Relaxed structures: amorphous SiO2/HfO2 with an oxide layer of 75% B and 25% V

Each slab has the added oxide between SiO2 below and HfO2 above. Learned potentials melted, quenched and relaxed it. DFT then relaxed only its middle, for up to 12 steps.

A slab (B6Hf24O110Si24V2), relaxed in r2SCAN:
166
Lattice="10.5 0 0 0 10.5 0 0 0 29" pbc="T T F"
O 8.869 8.301 5.247
O 10.175 5.834 5.368
O 0.759 0.532 5.504
O 0.396 3.266 5.55
O 6.502 7.397 5.494
O 6.655 10.052 5.497
O 6.299 2.237 5.633
O 8.28 4 5.648
O 0.887 8.255 5.808
Si 10.03 7.358 5.934
Si 7.415 8.677 5.891
Si 9.808 4.388 6.042
O 5.803 4.938 6.046
Si 6.811 3.659 6.24
Si 0.844 1.93 6.355
Si 6.358 0.833 6.478
Si 0.954 9.727 6.49
Si 6.037 6.415 6.689
O 2.39 1.992 6.918
O 4.859 0.7 7.194
O 2.43 9.941 7.158
O 4.779 7.23 7.331
O 7.738 0.859 7.376
O 9.678 7.114 7.498
O 7.6 8.695 7.533
O 10.159 9.803 7.512
Si 3.263 0.778 7.628
O 10.222 1.77 7.554
O 9.866 4.404 7.657
O 6.827 3.411 7.836
O 7.197 6.24 7.848
Si 9.21 0.554 8.023
Si 8.287 7.394 8.266
O 2.878 5.903 8.398
O 4.265 3.652 8.655
Si 3.914 7.117 8.674
O 1.566 3.833 9.006
Si 5.82 3.377 9.071
Si 10.458 4.029 9.091
O 3.121 0.936 9.243
Si 2.996 4.508 9.204
O 3.027 8.342 9.252
O 8.938 0.297 9.6
O 5.95 1.929 9.761
O 8.613 7.601 9.823
O 10.042 2.703 9.928
O 4.891 6.721 9.916
O 6.345 4.471 10.123
O 9.89 5.198 10.067
O 0.726 8.044 10.551
Si 2.304 8.365 10.724
O 3.29 4.823 10.781
Si 2.899 0.847 10.855
Si 9.682 7.877 11.04
Si 8.669 0.217 11.207
Si 5.871 1.571 11.341
O 1.717 1.885 11.34
Si 4.174 6.118 11.256
O 2.424 9.864 11.295
Si 0.164 2.406 11.409
O 7.103 0.529 11.588
O 4.341 1.072 11.596
Si 6.456 4.451 11.734
Si 9.525 5.084 11.658
O 3.107 7.288 11.697
O 9.107 9.236 11.72
O 9.663 1.263 11.979
O 7.994 4.753 12.091
O 9.715 6.639 12.112
O 6.071 2.942 12.216
O 10.475 3.847 12.2
O 5.353 5.57 12.251
O 7.316 7.372 14.766
O 7.987 0.967 14.957
O 6.941 3.69 15.005
O 1.109 5.506 15.001
O 9.97 3.77 15.329
O 4.071 4.973 15.284
B 8.984 0.215 15.445
O 4.628 2.285 15.433
B 10.393 5.054 15.383
V 5.273 3.728 15.526
O 2.961 8.099 15.552
O 8.956 9.362 15.657
O 1.909 0.695 15.925
O 10.036 1.012 15.928
Hf 8.406 2.698 15.923
O 9.503 6.023 15.941
Hf 2.619 6.242 16.013
V 7.681 8.194 16.047
O 6.254 9.029 16.484
B 0.782 1.017 16.571
Hf 2.93 9.675 16.714
B 8.609 5.748 16.906
O 5.628 4.054 17.314
O 8.342 4.501 17.377
O 7.958 6.861 17.491
O 1.423 6.319 17.611
O 1.291 9.24 17.609
O 7.863 1.897 17.757
O 4.131 5.849 17.834
O 0.745 1.422 17.881
B 4.49 4.529 17.87
O 4.355 0.514 17.961
O 3.954 8.478 18.155
Hf 5.703 9.463 18.393
O 3.65 3.615 18.476
O 7.76 9.387 18.82
O 1.105 3.992 18.968
Hf 7.67 3.966 19.236
B 2.494 3.921 19.4
Hf 0.745 6.107 19.386
Hf 7.922 0.925 19.472
Hf 4.005 6.994 19.519
O 9.929 7.803 19.539
Hf 0.895 9.285 19.472
Hf 4.388 1.751 19.566
Hf 7.907 7.301 19.628
Hf 0.628 2.085 19.7
O 6.212 2.629 19.705
O 5.88 7.88 19.688
O 9.175 2.676 19.856
O 6.464 5.423 19.929
O 9.221 5.421 19.913
O 2.137 7.712 19.873
O 5.929 0.211 20.037
O 9.808 0.16 20.023
O 2.7 5.245 20.047
O 2.304 0.146 20.06
O 2.592 2.741 20.22
O 0.778 1.36 21.679
O 4.282 1.355 21.679
O 7.786 1.359 21.683
O 0.782 6.611 21.691
O 4.284 6.605 21.688
O 7.789 6.608 21.687
O 0.785 4.083 21.887
O 4.281 4.079 21.877
O 7.787 4.082 21.882
O 0.786 9.33 21.879
O 4.287 9.328 21.873
O 7.79 9.331 21.877
Hf 2.534 5.197 22.175
Hf 6.034 5.196 22.168
Hf 9.536 5.199 22.175
Hf 2.536 10.445 22.159
Hf 6.038 10.446 22.162
Hf 9.537 10.45 22.165
Hf 0.783 2.608 23.269
Hf 4.282 2.608 23.264
Hf 7.784 2.61 23.269
Hf 0.786 7.864 23.274
Hf 4.287 7.862 23.269
Hf 7.789 7.862 23.27
O 2.532 1.314 23.63
O 6.033 1.315 23.635
O 9.534 1.317 23.64
O 2.536 6.569 23.645
O 6.039 6.566 23.64
O 9.536 6.569 23.649
O 2.536 3.756 23.702
O 6.031 3.756 23.692
O 9.533 3.759 23.701
O 2.539 9.011 23.692
O 6.037 9.008 23.691
O 9.537 9.013 23.697

A slab (B6Hf24O110Si24V2), relaxed in r2SCAN:
166
Lattice="10.5 0 0 0 10.5 0 0 0 29" pbc="T T F"
O 4.819 0.511 5.28
O 2.461 5.691 5.444
O 5.513 8.206 5.432
O 1.726 8.403 5.547
O 7.354 10.024 5.548
O 10.147 10.12 5.521
O 2.208 0.648 5.609
O 3.628 3.132 5.635
O 5.112 5.533 5.621
O 7.657 6.452 5.586
O 10.402 6.494 5.814
Si 5.764 9.775 5.876
Si 3.611 1.467 5.957
Si 3.704 4.766 6.047
Si 6.106 6.777 6.024
Si 1.202 9.896 6.027
Si 1.471 6.856 6.082
Si 8.765 9.824 6.365
Si 8.962 6.721 6.556
O 8.879 8.307 6.961
O 5.441 9.821 7.483
O 8.666 0.412 7.555
O 3.866 1.414 7.558
O 6.324 6.992 7.63
O 1.096 9.805 7.631
O 8.414 3.063 7.703
O 3.632 4.993 7.668
O 1.766 6.825 7.691
O 8.94 5.704 7.836
Si 5.03 0.634 8.374
O 6.371 1.542 8.425
Si 7.987 1.631 8.352
Si 3.048 6.274 8.512
Si 8.961 4.293 8.633
O 4.09 7.516 8.711
O 0.04 3.918 8.993
Si 5.626 7.254 9.104
Si 1.075 10.082 9.216
O 1.182 1.262 9.273
O 9.092 1.656 9.735
O 4.484 0.416 9.849
Si 0.288 2.509 9.755
O 10.115 9.757 9.848
O 6.281 8.478 9.905
O 8.117 4.325 9.98
O 2.718 5.757 9.989
O 2.04 9.134 10.085
O 5.386 6.076 10.23
Si 9.237 0.224 10.759
O 7.782 10.193 10.857
Si 3.929 6.067 11.061
O 0.614 2.871 11.262
Si 6.675 9.113 11.36
Si 4.415 0.546 11.488
Si 7.855 4.295 11.603
O 3.598 7.57 11.623
Si 2.511 8.814 11.663
O 6.363 3.726 11.775
O 4.396 2.091 11.924
O 3.932 4.767 11.994
O 5.622 10.126 12.03
O 3.114 10.283 12.028
O 9.887 0.79 12.093
O 8.291 5.733 12.15
O 8.76 3.15 12.307
O 7.181 8.05 12.406
Si 10.142 2.371 12.479
Si 4.909 3.557 12.456
O 1.356 8.548 12.73
Si 7.524 6.689 13.263
O 6.174 5.798 13.51
O 0.354 2.565 13.851
O 4.874 3.534 14.075
B 1.385 8.774 14.143
O 8.31 7.043 14.59
O 0.436 9.529 14.711
O 2.467 8.282 14.829
B 0.808 1.82 14.933
O 0.246 5.837 14.942
O 2.137 1.586 15.006
V 6.087 4.867 15.116
O 7.71 4.658 15.403
B 0.84 4.757 15.446
O 2.177 4.407 15.623
Hf 3.551 2.776 15.699
O 10.364 1.43 15.846
O 5.513 6.161 15.921
B 2.676 8.224 16.214
O 5.046 1.457 16.28
O 0.014 3.949 16.275
Hf 9.146 6.2 16.269
O 5.461 3.695 16.459
O 3.923 8.127 16.677
Hf 0.139 9.955 16.676
B 5.883 2.393 16.758
O 9.5 8.264 16.957
O 1.583 8.355 17.071
Hf 9.314 2.57 17.349
O 6.977 2.227 17.615
O 2.897 2.766 17.584
O 7.564 7.01 17.584
Hf 5.425 7.281 17.649
O 9.003 0.305 17.679
O 0.477 6.065 17.69
O 1.613 0.415 17.808
O 8.674 4.674 17.825
Hf 1.528 4.294 17.927
O 3.17 5.509 18.045
O 6.24 9.118 18.125
O 0.175 2.828 18.612
Hf 8.288 8.864 18.561
V 0.629 7.525 18.682
O 5.865 5.557 18.788
O 0.285 9.406 19.013
B 1.261 10.396 18.996
Hf 7.812 5.677 19.331
O 9.519 7.256 19.376
O 4.637 0.689 19.489
Hf 3.09 2.004 19.455
O 4.454 7.563 19.488
Hf 6.363 2.085 19.587
O 4.734 3.277 19.613
Hf 4.084 5.309 19.693
O 2.26 3.913 19.937
O 1.707 7.206 19.88
Hf 5.347 9.299 19.934
O 7.075 0.204 20.076
O 1.893 0.41 20.094
O 7.364 3.769 20.084
O 7.136 7.663 20.078
O 3.392 2.114 21.694
O 8.644 2.114 21.712
O 3.387 5.613 21.693
O 8.64 5.618 21.711
O 3.393 9.127 21.695
O 8.648 9.124 21.712
O 0.862 2.114 21.898
O 6.119 2.116 21.904
O 0.859 5.613 21.895
O 6.114 5.618 21.898
O 0.865 9.116 21.9
O 6.119 9.119 21.903
Hf 1.979 0.366 22.18
Hf 7.234 0.367 22.197
Hf 1.976 3.864 22.178
Hf 7.23 3.867 22.194
Hf 1.974 7.365 22.176
Hf 7.229 7.367 22.195
Hf 4.639 2.116 23.285
Hf 9.896 2.112 23.295
Hf 4.638 5.616 23.282
Hf 9.894 5.612 23.294
Hf 4.642 9.119 23.283
Hf 9.899 9.114 23.295
O 3.345 7.368 23.645
O 0.546 0.363 23.715
O 3.348 0.371 23.656
O 5.788 0.366 23.717
O 8.602 0.366 23.674
O 0.541 3.863 23.712
O 3.345 3.867 23.651
O 5.784 3.869 23.712
O 8.598 3.865 23.668
O 0.541 7.36 23.71
O 5.784 7.366 23.713
O 8.599 7.367 23.668

A slab (B6Hf24O110Si24V2), relaxed in r2SCAN:
166
Lattice="10.5 0 0 0 10.5 0 0 0 29" pbc="T T F"
O 3.666 2.724 5.33
O 3.032 5.545 5.253
O 1.016 7.548 5.287
O 10.329 9.98 5.478
O 8.821 7.913 5.554
O 4.324 0.111 5.714
O 6.169 8.656 5.678
O 1.853 0.997 5.861
O 6.963 6.157 5.918
Si 2.386 6.914 5.935
O 3.54 8.05 5.915
O 9.912 2.078 5.974
Si 3.625 4.202 6.019
Si 10.304 8.427 5.956
Si 3.38 1.358 6.181
Si 7.364 7.682 6.221
Si 0.332 0.782 6.297
Si 4.714 9.126 6.259
O 7.902 3.769 6.406
O 5.187 4.408 6.387
O 10.488 4.592 6.698
Si 9.413 3.357 6.842
Si 6.7 4.818 6.764
O 2.556 3.998 7.243
O 1.871 6.428 7.419
O 10.494 8.426 7.587
Si 1.29 4.928 7.654
O 3.558 1.579 7.788
O 7.48 7.823 7.821
O 0.295 0.471 7.9
O 4.841 9.188 7.86
O 9.469 2.91 8.402
O 6.757 5.049 8.375
Si 10.331 9.633 8.676
O 4.723 3.605 9.002
Si 4.305 2.033 9.145
O 0.986 4.427 9.153
O 5.485 0.893 9.253
Si 7.697 8.356 9.325
O 8.844 9.52 9.293
Si 5.129 9.8 9.303
Si 10.165 3.658 9.712
Si 5.871 4.565 9.654
O 0.954 9.455 9.793
O 6.385 9.031 9.949
O 3.801 9.492 10.167
O 8.055 7.111 10.297
O 5.111 5.77 10.441
O 9.473 4.947 10.465
O 3.524 1.86 10.579
O 10.444 2.428 10.739
O 6.839 3.722 10.662
Si 9.247 6.424 11.14
O 10.37 7.605 11.235
Si 0.562 9.071 11.301
Si 3.539 9.15 11.726
O 10.116 10.334 11.785
Si 9.854 1.447 11.917
Si 4.572 6.238 11.918
Si 4.158 1.509 12.048
O 8.29 1.865 12.027
Si 6.98 2.818 12.018
O 5.706 1.848 12.063
O 4.422 7.849 12.074
O 1.968 8.922 12.086
O 3.076 5.648 12.202
O 3.986 10.48 12.535
O 8.936 6.098 12.706
O 5.657 5.742 12.979
O 3.434 2.476 13.121
O 0.199 1.767 13.273
O 6.923 3.76 13.335
O 0.991 5.919 13.292
B 2.367 5.821 13.382
O 9.911 3.907 13.83
B 6.26 4.858 13.817
Si 10.016 5.521 13.773
B 0.405 2.98 13.854
B 2.708 2.396 14.261
O 1.617 3.236 14.425
O 2.986 5.933 14.569
O 6.223 5.108 15.137
O 9.575 6.085 15.242
O 3.038 1.504 15.29
O 0.922 10.095 15.658
O 1.297 7.766 15.929
B 0.466 8.806 15.916
O 9.622 8.628 16.142
O 7.458 7.204 16.399
V 1.938 0.731 16.465
Hf 2.554 6.353 16.46
V 9.055 7.013 16.608
O 4.312 7.652 16.559
Hf 5.65 6.197 16.73
O 1.282 4.885 16.934
O 0.874 1.889 17.012
O 4.04 4.954 17.152
O 2.789 0.046 17.777
O 9.278 5.818 17.954
Hf 0.858 3.644 18.307
O 5.809 10.115 18.314
O 6.283 4.956 18.359
O 2.651 7.296 18.44
O 6.174 2.448 18.53
O 5.877 7.415 18.495
Hf 4.336 8.773 18.48
O 9.48 2.744 18.555
O 2.682 2.79 18.595
Hf 4.516 3.692 18.693
O 9.255 8.307 18.743
Hf 7.794 3.714 19.014
O 0.832 5.238 19.649
B 8.354 8.931 19.555
O 0.783 0.145 19.735
O 8.144 10.293 19.708
Hf 5.945 0.807 19.82
Hf 2.509 1.13 19.929
Hf 9.652 6.605 19.862
O 4.249 5.207 19.985
O 4.075 10.387 20.019
Hf 9.712 1.227 20.087
Hf 6.017 6.339 20.099
Hf 2.452 6.424 20.15
O 7.944 5.356 20.219
O 4.404 2.372 20.392
O 0.813 2.542 20.438
O 4.319 7.734 20.435
O 7.758 7.973 20.422
O 7.81 2.365 20.478
O 0.815 7.61 20.52
O 2.56 4.262 22.059
O 6.069 4.261 22.055
O 9.566 4.261 22.059
O 2.564 9.514 22.059
O 6.071 9.516 22.054
O 9.574 9.51 22.063
O 2.564 1.737 22.248
O 6.067 1.74 22.248
O 9.565 1.733 22.248
O 6.072 6.991 22.239
O 2.568 6.989 22.25
O 9.574 6.986 22.25
Hf 0.813 2.856 22.541
Hf 4.315 2.857 22.541
Hf 7.818 2.858 22.542
Hf 0.821 8.109 22.548
Hf 4.321 8.109 22.537
Hf 7.825 8.109 22.537
Hf 2.567 0.273 23.64
Hf 6.068 0.274 23.637
Hf 9.567 0.272 23.643
Hf 2.565 5.523 23.639
Hf 6.068 5.526 23.632
Hf 9.567 5.521 23.641
O 0.815 4.232 24.011
O 4.316 4.237 24.005
O 7.819 4.235 24.011
O 0.822 9.484 24.02
O 4.323 9.485 24.005
O 7.819 9.485 24.006
O 0.815 1.424 24.068
O 4.316 1.425 24.068
O 7.816 1.426 24.072
O 0.818 6.674 24.075
O 4.322 6.676 24.062
O 7.816 6.677 24.062

A slab (B6Hf24O110Si24V2), relaxed in r2SCAN:
166
Lattice="10.5 0 0 0 10.5 0 0 0 29" pbc="T T F"
O 9.397 2.346 5.231
O 8.346 4.826 5.237
O 0.727 4.237 5.264
Si 9.644 3.925 5.632
O 1.41 1.772 5.7
O 10.32 10.194 5.721
O 6.551 6.678 5.844
O 3.377 3.662 5.908
Si 10.37 1.303 6.016
Si 1.814 3.294 6.111
O 2.364 9.515 6.225
Si 7.235 5.285 6.354
O 4.699 8.564 6.449
O 6.019 4.172 6.499
Si 0.819 9.331 6.676
O 4.219 6.012 6.769
Si 5.361 7.169 6.836
Si 4.443 4.417 6.892
O 0.429 7.787 7.005
O 9.6 4.135 7.219
Si 3.451 9.07 7.354
O 9.992 1.498 7.598
O 1.483 3.366 7.708
O 7.773 5.666 7.864
O 2.749 7.837 8.191
O 0.869 9.965 8.176
Si 0.24 4.218 8.338
O 4.112 3.984 8.416
O 0.948 5.666 8.449
Si 1.226 7.245 8.353
O 5.928 7.349 8.364
O 4.053 10.207 8.356
Si 10.428 0.563 8.851
Si 7.244 6.673 9.032
O 5.82 1.496 9.335
Si 5.142 0.021 9.532
O 8.255 7.84 9.537
O 9.107 10.382 9.535
O 10.08 3.865 9.704
O 6.458 9.617 9.707
O 0.854 1.346 9.881
O 0.768 7.796 9.853
Si 3.833 4.07 9.984
Si 8.002 9.341 10.204
O 6.905 5.719 10.309
O 3.804 5.644 10.393
O 7.888 2.86 10.544
O 2.415 3.411 10.47
Si 6.329 2.379 10.594
O 5.105 3.425 10.747
O 4.21 10.479 10.86
Si 1.389 2.288 11.067
Si 9.302 3.523 11.054
Si 1.073 7.967 11.445
O 2.021 9.281 11.725
O 0.036 2.792 11.85
Si 7.433 5.528 11.83
O 8.069 9.42 11.802
O 6.298 1.47 11.935
O 8.909 4.859 11.856
Si 3.478 6.222 11.853
O 1.966 6.692 11.931
Si 3.052 10.488 11.962
O 2.255 1.383 12.072
O 4.518 7.39 12.336
O 10.296 7.991 12.412
O 6.492 4.452 12.641
O 7.378 6.899 12.604
O 3.749 5.001 12.929
B 7.046 1.237 13.013
O 8.396 1.48 13.166
Hf 8.617 8.185 13.431
O 3.826 10.495 13.43
Si 5.259 4.648 13.629
Si 5.106 7.536 13.849
O 6.352 0.815 14.139
O 6.189 8.737 14.073
O 5.454 6.083 14.45
V 5.111 10.18 14.541
O 0.365 0.485 14.598
O 4.725 3.556 14.631
V 9.166 0.883 14.666
O 3.949 8.313 14.759
O 8.537 9.882 14.824
B 2.582 7.925 14.937
O 1.623 8.918 14.873
O 2.353 6.608 14.995
O 8.761 7.009 15.057
Hf 3.127 4.746 15.29
B 1.331 10.19 15.3
O 1.712 3.503 15.766
O 8.572 2.006 15.858
O 4.863 0.133 16.109
O 7.685 4.241 16.266
O 1.861 0.248 16.382
B 7.716 2.951 16.52
B 0.654 3.609 16.622
O 10.327 4.649 16.624
O 4.179 5.143 16.796
Hf 8.851 6.038 16.761
O 6.945 2.373 17.57
O 0.531 2.606 17.64
O 10.145 7.273 17.625
O 3.837 7.845 17.727
O 3.616 2.367 17.825
O 7.033 6.974 17.788
Hf 5.345 1.004 17.999
Hf 5.097 6.322 18.09
Hf 1.99 1.024 18.194
O 6.197 9.962 18.677
O 3.723 0.121 18.826
O 8.712 4.577 18.879
O 8.851 9.555 18.863
O 3.279 5.483 19.144
O 1.465 9.736 19.056
O 5.58 4.618 19.215
Hf 10.348 8.392 19.192
Hf 7.278 8.418 19.32
Hf 7.22 3.421 19.416
Hf 3.789 3.509 19.431
Hf 10.36 3.507 19.395
O 1.01 5.095 19.353
B 2.029 5.941 19.383
Hf 3.434 8.742 19.363
O 5.393 2.14 19.818
O 1.866 7.263 19.821
O 8.833 2.224 19.935
O 1.861 2.33 19.863
O 5.26 7.53 19.88
O 8.834 7.269 20.023
O 0.074 3.364 21.541
O 3.58 3.361 21.539
O 7.08 3.362 21.54
O 0.072 8.616 21.554
O 3.579 8.612 21.551
O 7.081 8.614 21.553
O 0.081 0.836 21.74
O 3.581 0.834 21.737
O 7.082 0.834 21.74
O 0.082 6.089 21.747
O 3.582 6.087 21.743
O 7.083 6.088 21.745
Hf 1.831 1.95 22.022
Hf 5.333 1.949 22.023
Hf 8.831 1.952 22.025
Hf 1.832 7.202 22.037
Hf 5.334 7.201 22.036
Hf 8.831 7.205 22.04
Hf 0.082 4.613 23.128
Hf 3.582 4.612 23.125
Hf 7.083 4.611 23.128
Hf 0.08 9.869 23.135
Hf 3.581 9.867 23.132
Hf 7.082 9.867 23.134
O 1.831 3.319 23.493
O 5.331 3.318 23.494
O 8.83 3.319 23.5
O 1.829 8.573 23.507
O 5.33 8.572 23.508
O 8.829 8.573 23.515
O 1.833 0.514 23.553
O 5.33 0.514 23.554
O 8.832 0.516 23.556
O 1.835 5.76 23.559
O 5.332 5.758 23.558
O 8.833 5.76 23.56

A slab (B6Hf24O110Si24V2), relaxed in r2SCAN:
166
Lattice="10.5 0 0 0 10.5 0 0 0 29" pbc="T T F"
O 9.19 0.723 5.214
O 6.332 1.3 5.193
O 3.861 0.31 5.356
O 1.359 10.039 5.44
O 3.289 8.157 5.62
O 3.444 5.372 5.773
Si 7.74 1.018 5.967
Si 4.929 1.329 6.047
Si 2.856 9.693 6.002
Si 10.483 0.13 6.085
O 4.402 2.863 6.127
Si 3.821 6.833 6.399
O 5.456 6.79 6.416
Si 3.469 4.04 6.722
O 7.414 4.981 6.686
O 7.447 10.14 6.749
O 1.947 3.514 6.772
O 8.003 7.577 6.782
O 9.841 3.925 6.92
O 0.426 1.409 6.955
O 7.867 2.301 6.954
O 9.927 9.384 6.958
Si 6.879 6.454 7.111
Si 0.567 2.962 7.346
Si 8.284 3.799 7.382
Si 8.409 9.022 7.387
O 5.157 0.792 7.58
O 3.045 9.826 7.633
O 3.082 6.84 7.877
O 3.98 4.497 8.227
O 5.314 8.679 8.4
Si 4.472 10.071 8.406
O 6.716 6.516 8.73
O 0.556 2.949 8.964
O 8.104 3.951 8.974
O 8.279 9.181 8.979
Si 3.445 5.808 9.055
Si 5.75 7.525 9.523
O 3.963 0.031 9.934
O 2.137 5.391 9.874
O 4.494 6.619 10.015
Si 0.539 2.272 10.412
O 1.429 0.918 10.512
Si 8.47 3.479 10.463
O 9.363 7.401 10.519
Si 8.237 8.59 10.485
O 9.432 2.167 10.677
O 6.671 8.111 10.72
Si 2.892 0.465 11.128
O 9.166 4.775 11.107
O 7.105 3.12 11.227
O 1.111 3.388 11.426
Si 1.829 4.831 11.359
Si 9.704 6.206 11.571
O 8.525 9.727 11.597
O 0.783 5.957 11.948
O 3.408 1.763 11.965
O 3.293 4.495 11.995
O 2.685 9.727 12.163
Si 6.88 2.707 12.77
Si 3.757 3.124 12.789
O 8.818 6.67 12.825
O 7.38 1.195 13.031
O 5.338 2.979 13.074
Si 8.099 10.25 13.081
B 2.307 8.979 13.26
O 2.947 7.798 13.554
O 7.072 9.205 13.715
O 7.63 3.762 13.753
O 1.255 9.33 14.063
O 9.374 10.273 14.073
O 9.812 3.01 14.209
B 4.093 7.366 14.156
O 3.134 3.357 14.259
B 8.846 3.988 14.309
B 6.451 8.165 14.298
O 5.104 8.261 14.339
Si 8.69 6.675 14.421
O 4.245 6.071 14.547
O 7.163 7.1 14.801
O 9.072 5.186 14.934
Si 10.36 9.265 14.887
O 9.778 7.733 14.953
O 0.961 1.562 15.161
B 0.008 2.599 15.304
Hf 3.507 4.692 15.665
O 1.81 5.529 16.079
O 10.288 3.117 16.513
O 10.424 9.605 16.467
V 1.983 1.372 16.571
O 2.945 0.035 16.704
O 2.938 2.816 16.699
B 1.713 6.658 16.843
O 2.737 7.544 16.848
O 4.598 4.777 17.699
O 0.683 6.811 17.798
O 1.198 1.518 18.12
O 8.296 4.666 18.142
O 7.992 9.868 18.144
O 8.197 2.156 18.192
O 5.243 7.629 18.18
Hf 9.996 8.684 18.224
Hf 3.421 8.855 18.198
O 5.295 9.975 18.168
O 4.96 2.281 18.32
O 8.156 7.528 18.257
Hf 9.943 3.434 18.437
Hf 6.628 3.465 18.527
O 1.352 4.246 18.518
Hf 3.196 3.487 18.681
O 1.432 9.239 18.657
V 6.663 8.857 18.788
Hf 4.82 6.227 19.589
Hf 4.938 0.836 19.714
Hf 8.349 0.82 19.686
Hf 1.226 5.966 19.692
Hf 8.326 6.1 19.653
Hf 1.357 0.42 19.804
O 6.457 4.972 19.833
O 9.957 10.101 19.754
O 3.302 10.198 19.831
O 3.137 7.499 19.898
O 10 4.92 19.964
O 3.212 5.016 19.964
O 10.054 2.135 20.096
O 10.117 7.416 20.088
O 3.084 2.145 20.162
O 6.652 2.221 20.18
O 6.606 7.534 20.178
O 6.642 10.068 20.167
O 1.353 1.066 21.798
O 4.849 1.067 21.8
O 8.351 1.067 21.799
O 1.353 6.317 21.802
O 4.85 6.316 21.803
O 8.348 6.318 21.803
O 1.35 3.588 21.991
O 4.851 3.589 21.996
O 8.351 3.589 21.994
O 1.35 8.838 21.994
O 4.853 8.841 21.992
O 8.349 8.838 21.997
Hf 3.1 2.471 22.284
Hf 6.6 2.471 22.284
Hf 10.1 2.47 22.283
Hf 3.101 7.721 22.287
Hf 6.599 7.72 22.289
Hf 10.1 7.721 22.288
Hf 1.351 5.054 23.381
Hf 4.85 5.055 23.385
Hf 8.351 5.055 23.383
Hf 1.351 10.305 23.38
Hf 4.852 10.305 23.381
Hf 8.351 10.304 23.382
O 3.099 1.095 23.756
O 6.601 1.089 23.751
O 10.1 1.091 23.752
O 3.098 3.903 23.81
O 6.601 3.899 23.813
O 10.101 3.901 23.811
O 3.1 6.345 23.759
O 6.597 6.34 23.759
O 10.101 6.341 23.757
O 6.6 9.149 23.818
O 3.102 9.155 23.809
O 10.101 9.151 23.814

A slab (B6Hf24O110Si24V2), relaxed in r2SCAN:
166
Lattice="10.5 0 0 0 10.5 0 0 0 29" pbc="T T F"
O 3.067 4.83 5.219
O 5.625 4.54 5.339
O 4.667 7.1 5.287
O 2.52 8.545 5.414
O 5.421 1.825 5.599
O 1.335 2.779 5.628
Si 4.436 5.567 5.733
O 0.04 7.7 5.749
O 4.965 9.688 5.731
O 0.708 10.421 5.671
O 9.241 5.176 5.859
Si 4.02 8.399 6.023
O 3.071 0.876 6.12
O 7.597 3.036 6.098
Si 1.106 8.886 6.131
Si 1.522 1.25 6.234
Si 5.995 3.208 6.204
Si 2.011 4.146 6.261
Si 4.64 0.647 6.365
Si 10.241 6.297 6.527
O 1.077 5.396 6.715
Si 8.636 4.002 6.829
O 4.352 5.691 7.354
O 9.753 3.099 7.57
O 2.792 3.655 7.614
O 5.402 3.393 7.728
O 3.855 8.33 7.653
O 1.115 1.322 7.779
O 1.316 8.785 7.758
O 5.012 0.699 7.949
O 9.558 6.74 7.946
O 7.817 4.798 7.985
Si 4.153 4.334 8.213
Si 10.461 2.067 8.587
Si 2.661 8.774 8.675
Si 8.626 5.834 8.915
O 9.611 0.828 9.274
O 2.936 10.257 9.258
Si 4.29 0.638 9.376
O 4.162 4.796 9.741
O 0.637 2.858 9.823
O 7.672 6.787 9.816
O 9.47 4.904 9.917
O 3.859 2.066 10.032
O 2.616 7.808 9.965
O 5.293 10.436 10.43
Si 9.579 0.175 10.775
O 10.197 9.167 11.107
O 8.024 0.025 11.155
Si 4.45 5.16 11.292
Si 0.594 2.648 11.426
Si 7.255 6.679 11.393
Si 9.692 5.203 11.486
O 5.813 5.992 11.482
O 0.141 6.516 11.493
Si 3.62 2.376 11.627
Si 2.998 7.744 11.551
O 10.398 1.217 11.725
O 3.318 6.185 11.847
O 2.09 2.69 11.991
O 4.46 3.711 12.035
O 4.174 8.748 12.008
Si 4.862 10.208 11.982
O 10.3 3.873 12.139
O 8.281 5.652 12.135
Si 0.213 7.99 12.111
O 7.422 8.119 12.097
O 3.981 1.004 12.424
O 1.756 8.278 12.44
Si 7.592 9.707 12.498
O 6.126 10.186 12.963
O 10.008 7.909 13.602
O 8.67 10.114 13.602
B 9.144 7.096 14.429
O 9.333 5.85 14.773
O 0.668 0.957 14.878
O 8.192 7.91 15.025
Hf 10.033 9.762 14.996
O 6.291 6.506 15.196
O 4.604 4.747 15.326
O 0.436 3.779 15.529
B 7.087 7.492 15.774
B 5.484 5.633 15.867
V 0.899 2.262 15.998
O 7.624 1.376 16.123
O 7.86 3.734 16.098
O 0.732 8.545 16.054
B 7.118 2.656 16.32
Hf 9.399 4.95 16.623
O 9.001 10.022 16.597
O 2.569 2.447 16.794
O 5.838 2.682 16.897
B 8.079 0.41 16.966
B 0.746 7.638 17.043
O 6.838 8.007 16.982
O 10.232 1.919 17.137
Hf 4.085 3.941 17.089
O 0.101 6.482 17.097
O 5.474 5.55 17.286
O 2.868 5.51 17.922
O 8.081 5.719 18.142
O 1.557 7.936 18.218
O 7.649 0.37 18.295
O 4.554 0.224 18.497
O 10.078 4.151 18.452
O 1.112 0.338 18.623
Hf 6.466 6.831 18.602
Hf 2.839 1.414 18.775
O 4.438 7.561 18.787
Hf 6.08 1.781 18.869
O 4.348 2.899 18.896
V 2.857 6.908 18.949
Hf 10.105 2.086 19.179
O 7.724 2.839 19.233
O 1.548 2.801 19.475
O 9.663 8.611 19.737
O 6.489 8.545 19.848
Hf 8.316 4.664 19.967
Hf 0.945 9.444 20.02
Hf 0.865 4.632 20.076
Hf 4.565 9.459 20.082
Hf 8.103 9.728 20.05
O 6.611 5.77 20.346
O 2.752 8.497 20.259
O 2.501 5.944 20.384
O 2.972 0.516 20.533
O 6.264 0.58 20.503
O 9.756 0.553 20.482
O 9.877 5.908 20.514
O 9.862 3.321 20.723
O 1.086 4.641 22.145
O 4.583 4.639 22.147
O 8.083 4.64 22.145
O 1.085 9.891 22.144
O 4.583 9.889 22.145
O 8.085 9.89 22.142
O 1.086 1.918 22.338
O 4.585 1.917 22.339
O 8.084 1.917 22.338
O 1.085 7.167 22.339
O 4.585 7.166 22.342
O 8.086 7.166 22.338
Hf 2.834 0.804 22.629
Hf 6.334 0.804 22.628
Hf 9.835 0.805 22.627
Hf 2.834 6.053 22.631
Hf 6.335 6.053 22.63
Hf 9.835 6.054 22.629
Hf 1.086 3.389 23.728
Hf 4.585 3.389 23.729
Hf 8.085 3.389 23.728
Hf 1.085 8.641 23.728
Hf 4.586 8.639 23.729
Hf 8.085 8.639 23.726
O 2.832 4.684 24.105
O 6.334 4.685 24.104
O 9.835 4.683 24.102
O 2.833 9.934 24.102
O 6.335 9.935 24.101
O 9.833 9.934 24.099
O 2.836 2.242 24.153
O 6.335 2.244 24.153
O 9.834 2.242 24.152
O 2.835 7.493 24.154
O 6.336 7.494 24.152
O 9.835 7.492 24.153
